Relaxed structures: P63/mmc Mg(10-10) on Pn-3m Cu2O(111)

2 cells of Mg(10-10) on 1 of Cu2O(111), with [1-213] along [10-1]; the film is strained by −0.8% and −4.6% in the plane and +1.9% along its normal. The learned potential PET-MAD placed the film on the substrate, for up to three pairs of terminations. DFT then relaxed up to 6 Å on each side of the interface, with the rest of the substrate held and the rest of the film rigid, and the same atoms of each slab alone.

The interface (Cu36Mg20O18), relaxed in r2SCAN+rVV10:
74
Lattice="5.996 0 0 -2.998 5.1927 0 0 0 48" pbc="T T F"
O 2.999 1.243 7.031
Cu 1.519 0.443 7.685
Cu 4.487 0.474 7.702
Cu 2.973 2.923 7.697
Cu 0.066 2.376 7.914
O 2.997 4.707 8.187
O -0.016 3.453 9.477
Cu 3.002 4.97 10.026
Cu -1.496 2.603 10.142
Cu 1.473 2.617 10.149
Cu -0.008 5.177 10.055
O 2.985 1.713 10.662
O 0 0 11.861
Cu 0 1.731 12.472
Cu 2.998 1.731 12.472
Cu -1.499 4.327 12.472
Cu 1.499 4.327 12.472
O 0 3.462 13.084
O 2.998 1.731 14.308
Cu 1.499 0.865 14.92
Cu 4.497 0.865 14.92
Cu 0 3.462 14.92
Cu 2.998 3.462 14.92
O 0 0 15.532
O 0 3.462 16.756
Cu 0 0 17.368
Cu 2.998 0 17.368
Cu -1.499 2.596 17.368
Cu 1.499 2.596 17.368
O 2.998 1.731 17.98
O 0 0 19.204
Cu 0 1.731 19.816
Cu 2.998 1.731 19.816
Cu -1.499 4.327 19.816
Cu 1.499 4.327 19.816
O 0 3.462 20.428
O 2.998 1.731 21.652
Cu 1.499 0.865 22.264
Cu 4.497 0.865 22.264
Cu 0 3.462 22.264
Cu 2.998 3.462 22.264
O 0.001 0 22.835
O 0.009 3.446 24.1
Cu 5.947 0.015 24.654
Cu -1.494 2.587 24.727
Cu 1.503 2.581 24.748
Cu 0.002 5.176 24.732
O 3.01 1.714 25.329
O 5.919 0.013 26.462
Cu -1.477 4.305 26.867
Cu 0.116 1.773 27.094
Cu 1.486 4.164 27.083
Cu 2.704 1.864 27.25
O -0.107 3.493 27.982
Mg 2.88 0.054 29.111
Mg 4.363 2.631 29.107
Mg 1.409 2.619 29.622
Mg 5.882 0.038 30.032
Mg 3.652 1.325 31.805
Mg -0.834 3.915 31.788
Mg 0.656 1.321 32.736
Mg 2.156 3.921 32.736
Mg 2.909 0.025 34.563
Mg 4.408 2.621 34.563
Mg 5.906 0.023 35.564
Mg 1.409 2.619 35.564
Mg 3.66 1.322 37.361
Mg -0.837 3.918 37.361
Mg 0.661 1.321 38.329
Mg 2.16 3.918 38.329
Mg 2.91 0.019 40.195
Mg 4.409 2.615 40.195
Mg 5.909 0.019 41.077
Mg 1.412 2.615 41.077

The strained slab of P63/mmc Mg(10-10) alone (Mg20), relaxed in r2SCAN+rVV10:
20
Lattice="5.996 0 0 -2.998 5.1927 0 0 0 25.6" pbc="T T F"
Mg 4.444 2.591 6.787
Mg -0.053 5.188 6.787
Mg 1.446 2.592 7.669
Mg 2.945 5.188 7.669
Mg 3.693 1.296 9.534
Mg -0.804 3.892 9.534
Mg 0.694 1.296 10.504
Mg 2.193 3.892 10.504
Mg 4.44 2.594 12.299
Mg -0.057 5.19 12.299
Mg 1.441 2.592 13.3
Mg 2.94 5.188 13.3
Mg 3.692 1.295 15.096
Mg -0.805 3.891 15.096
Mg 0.693 1.294 16.065
Mg 2.192 3.89 16.065
Mg 4.441 2.588 17.931
Mg -0.056 5.184 17.931
Mg 1.444 2.588 18.813
Mg 2.943 5.184 18.813
